Relaxed structures from a DFT study of these cases, among others:
- the reaction InI* + F* + HI(g) → InI2* + HF(g) at a top In atom (originally bonded to 3 O and 3 F) on fluorinated bixbyite In2O3(111), with 3.4 F per nm²
- the reaction InI2* + F* → In vacancy + InFI2(g) at a top In atom (originally bonded to 3 O and 3 F) on fluorinated bixbyite In2O3(111), with 3.4 F per nm²
- the reaction In* + 3 F* → In vacancy + InF3(g) at a top In atom (originally bonded to 3 O and 3 F) on fluorinated bixbyite In2O3(111), with 3.4 F per nm²
- the reaction In* + 3 F* + 2 HI(g) → In vacancy + InFI2(g) + 2 HF(g) at a top In atom (originally bonded to 3 O and 3 F) on fluorinated bixbyite In2O3(111), with 3.4 F per nm²
- gaseous InFI2
- the reaction InI* + F* + SiI4(g) → InI2* + SiFI3(g) at a top In atom (originally bonded to 3 O and 3 F) on fluorinated bixbyite In2O3(111), with 3.4 F per nm²
- the reaction In* + 3 F* + 2 SiI4(g) → In vacancy + InFI2(g) + 2 SiFI3(g) at a top In atom (originally bonded to 3 O and 3 F) on fluorinated bixbyite In2O3(111), with 3.4 F per nm²
- a top In atom (originally bonded to 3 O and 3 F) carrying 1 I (the surface has 1 F fewer) on fluorinated bixbyite In2O3(111), with 3.4 F per nm²

They can include metastable forms and reference structures, such as a clean host or a free molecule. Learned potentials proposed many of the starting structures, and made any amorphous part.

A slab (10 F, 2 I, 48 In and 66 O atoms), relaxed in r2SCAN+rVV10 with the first 43 atoms held:
126
Lattice="14.3236 0 0 -7.1618 12.4046 0 0 0 27.5" pbc="T T F"
F 4.151 0.143 6.001
F 12.12 3.526 6
F 5.206 8.733 6
F -0.077 6.39 6.285
F 1.662 9.144 6.285
F -1.592 9.274 6.285
O 3.451 6.006 6.653
O -3.689 6.41 6.653
O 0.23 12.391 6.653
O 8.844 3.03 6.839
O 5.36 3.228 6.839
O 7.274 6.145 6.839
O 10.521 0.148 6.889
O 2.026 3.216 6.889
O 8.93 9.039 6.889
In -1.907 5.341 7.19
In 3.485 8.084 7.189
In -1.586 11.382 7.19
In 3.672 1.929 7.34
In 7.034 1.99 7.258
In 10.812 2.217 7.339
In 9.079 5.097 7.258
In 5.366 5.315 7.258
In 6.993 8.256 7.339
In -0.003 8.269 7.433
In 1.715 5.209 7.535
In -3.512 8.311 7.535
In 1.789 11.287 7.535
In 0.351 2.24 7.654
In -5.401 10.977 7.653
In 5.042 11.591 7.654
O 1.878 0.639 7.798
O 12.827 1.309 7.797
O 6.772 10.455 7.797
O -0.246 4.362 8.107
O 3.502 10.012 8.106
O -3.265 10.432 8.107
O 5.278 0.785 8.201
O 11.001 4.179 8.202
O 5.2 7.438 8.201
O -1.668 7.31 8.318
O 1.661 7.307 8.317
O -0.001 10.191 8.318
O 7.315 2.242 9.324
O 5.452 4.947 9.322
O 8.722 5.208 9.324
O 10.566 1.838 9.547
O 3.471 2.337 9.538
O 7.447 8.225 9.537
O 1.934 4.871 9.706
O -3.912 8.289 9.7
O 1.966 11.649 9.702
O 0.284 2.012 9.844
O -5.566 11.143 9.841
O 5.267 11.652 9.845
In 2.049 0.872 10.176
In 5.412 1.287 10.208
In 12.542 1.336 10.199
In 10.499 4.044 10.207
In 5.571 7.063 10.202
In 6.883 10.189 10.166
In 0.002 4.128 10.322
In -3.582 10.334 10.308
In 3.572 10.346 10.317
In 7.163 4.133 10.354
In 3.826 4.218 10.449
In 8.756 1.204 10.461
In 1.78 6.92 10.469
In 8.903 6.98 10.452
In -2.062 7.397 10.464
In 0.271 10.491 10.468
O -0.303 6.236 10.776
O 1.899 9.028 10.775
O -1.607 9.535 10.774
O 5.187 9.038 10.932
O -3.277 12.381 10.94
O -1.932 3.373 10.96
O 6.863 0.046 11.123
O 10.85 5.924 11.116
O 3.767 6.429 11.111
O 5.602 3.048 11.364
O 8.882 3.327 11.372
O 7.006 6.032 11.367
O 1.644 0.984 12.349
O 7.15 10.49 12.333
O 12.681 0.939 12.402
O 9.048 7.48 12.446
O 9.103 0.838 12.459
O 0.261 3.918 12.522
O 3.349 4.098 12.45
O -3.884 10.207 12.493
O 3.63 10.676 12.51
O 1.482 6.978 12.79
O -1.868 7.63 12.807
O 0.37 10.208 12.804
In -0.348 6.034 12.959
In 2.102 9.089 12.956
In -1.767 9.687 12.96
In -1.75 3.091 13.124
In 5.358 9.329 13.089
In -3.656 12.351 13.108
In -7.125 12.381 13.243
In 7.299 0.016 13.319
In 3.527 6.063 13.308
In -3.67 6.355 13.312
In 5.268 3.181 13.445
In 7.302 6.266 13.448
In 8.758 9.283 13.437
In 10.763 0.193 13.499
In 1.966 2.985 13.48
In 8.932 2.974 13.453
O 3.769 8.116 13.741
O -2.022 5.084 13.756
O -1.786 11.61 13.758
O 7.052 2.122 13.875
O 8.977 5.06 13.873
O 5.487 5.241 13.862
O 3.728 1.849 13.975
O 10.838 2.287 13.999
O 6.946 8.266 13.988
F -5.457 11.367 14.341
F -4.126 8.141 14.637
F 2.294 4.872 14.654
F 1.815 11.944 14.663
I 0.102 2.117 15.438
I 5.329 11.223 15.412

A slab (10 F, 2 I, 48 In and 66 O atoms), relaxed in r2SCAN+rVV10 with the first 43 atoms held:
126
Lattice="14.3236 0 0 -7.1618 12.4046 0 0 0 27.5" pbc="T T F"
F 4.151 0.143 6.001
F 12.12 3.526 6
F 5.206 8.733 6
F -0.077 6.39 6.285
F 1.662 9.144 6.285
F -1.592 9.274 6.285
O 3.451 6.006 6.653
O -3.689 6.41 6.653
O 0.23 12.391 6.653
O 8.844 3.03 6.839
O 5.36 3.228 6.839
O 7.274 6.145 6.839
O 10.521 0.148 6.889
O 2.026 3.216 6.889
O 8.93 9.039 6.889
In -1.907 5.341 7.19
In 3.485 8.084 7.189
In -1.586 11.382 7.19
In 3.672 1.929 7.34
In 7.034 1.99 7.258
In 10.812 2.217 7.339
In 9.079 5.097 7.258
In 5.366 5.315 7.258
In 6.993 8.256 7.339
In -0.003 8.269 7.433
In 1.715 5.209 7.535
In -3.512 8.311 7.535
In 1.789 11.287 7.535
In 0.351 2.24 7.654
In -5.401 10.977 7.653
In 5.042 11.591 7.654
O 1.878 0.639 7.798
O 12.827 1.309 7.797
O 6.772 10.455 7.797
O -0.246 4.362 8.107
O 3.502 10.012 8.106
O -3.265 10.432 8.107
O 5.278 0.785 8.201
O 11.001 4.179 8.202
O 5.2 7.438 8.201
O -1.668 7.31 8.318
O 1.661 7.307 8.317
O -0.001 10.191 8.318
O 7.311 2.247 9.322
O 5.437 4.95 9.328
O 8.729 5.205 9.329
O 10.551 1.84 9.526
O 3.472 2.339 9.533
O 7.438 8.241 9.561
O 1.936 4.877 9.693
O -3.918 8.277 9.702
O 1.977 11.652 9.707
O 0.289 2.016 9.837
O -5.567 11.13 9.84
O 5.273 11.664 9.842
In 12.544 1.359 10.077
In 2.066 0.858 10.157
In 5.417 1.301 10.197
In 10.524 4.026 10.227
In 5.562 7.076 10.212
In 6.896 10.209 10.229
In -0.005 4.147 10.322
In 7.154 4.136 10.35
In -3.588 10.321 10.312
In 3.582 10.354 10.327
In 8.75 1.202 10.462
In 3.81 4.216 10.475
In 1.784 6.923 10.463
In 8.895 6.974 10.459
In -2.068 7.401 10.462
In 0.275 10.489 10.47
O -0.303 6.275 10.748
O 1.917 9.034 10.771
O -1.609 9.539 10.77
O -3.234 12.359 10.905
O 12.406 3.278 11.036
O 5.206 9.065 10.973
O 6.87 0.054 11.108
O 10.867 5.902 11.126
O 3.764 6.429 11.126
O 5.588 3.054 11.371
O 8.882 3.308 11.354
O 6.999 6.027 11.367
F 12.615 0.69 12.237
O 1.705 0.889 12.276
O 0.301 4.079 12.446
O 9.076 0.828 12.475
O 3.285 4.066 12.47
O 9.049 7.455 12.458
O -3.911 10.207 12.504
O 7.141 10.576 12.46
O 3.618 10.682 12.545
O 1.485 7.002 12.793
O -1.883 7.635 12.793
O 0.371 10.21 12.791
In -0.354 6.081 12.949
In -1.771 9.689 12.949
In 2.102 9.082 12.956
In 5.356 9.354 13.143
In -3.604 12.389 13.063
In 7.258 0.041 13.306
In -1.594 3.111 13.25
In 3.472 6.036 13.323
In 10.657 6.309 13.324
In 0.103 0.074 13.385
In 8.95 2.955 13.429
In 7.275 6.232 13.449
In 1.823 2.928 13.487
In 5.206 3.183 13.454
In 8.774 9.218 13.503
In 10.64 0.138 13.602
O -1.777 11.609 13.746
O -1.993 5.097 13.807
O 3.769 8.111 13.754
O 7.034 2.145 13.851
O 10.912 2.238 13.882
O 8.963 5.025 13.864
O 5.444 5.239 13.867
O 3.667 1.869 14.002
O 6.926 8.234 13.984
O -0.03 1.99 14.163
F 2.174 4.804 14.651
F -4.101 7.988 14.671
F 1.705 11.971 14.728
I -5.187 11.345 15.464
I 5.236 11.416 15.481

A molecule (1 F, 2 I and 1 In atoms), relaxed in r2SCAN+rVV10:
4
pbc="F F F"
In 0.035 0.021 -0.079
F 0.78 0.481 -1.809
I -1.401 -2.175 0.004
I 0.586 1.674 1.884

A molecule (2 F, 4 I and 2 In atoms), relaxed in r2SCAN+rVV10:
8
pbc="F F F"
In 0.232 0.126 -1.644
F -0.542 1.183 0.014
I 2.54 1.194 -2.297
I -1.789 -0.785 -3.051
In -0.231 -0.126 1.644
F 0.546 -1.181 -0.014
I 1.784 0.787 3.057
I -2.539 -1.198 2.29
